Relaxed surfaces of TaSc4C4 (R-3m)

Miller indices refer to the conventional cell with roughly a = 3.3 Å, c = 40.0 Å. A slab's termination, or an adsorbate's site, needn't be the most stable one. Unless it was free, the lattice is the bulk crystal's, which may come from another functional.

A (0001) slab (4 C, 4 Sc and 1 Ta atoms), relaxed in r2SCAN:
9
Lattice="3.2738 0 0 -1.6369 2.8352 0 0 0 25.1618" pbc="T T F"
Sc 0 0 7.478
C 0 1.89 8.478
Sc 1.637 0.945 9.989
C 0 0 11.346
Ta 0 1.89 12.581
C 1.637 0.945 13.815
Sc 0 0 15.173
C 0 1.89 16.684
Sc 1.637 0.945 17.684
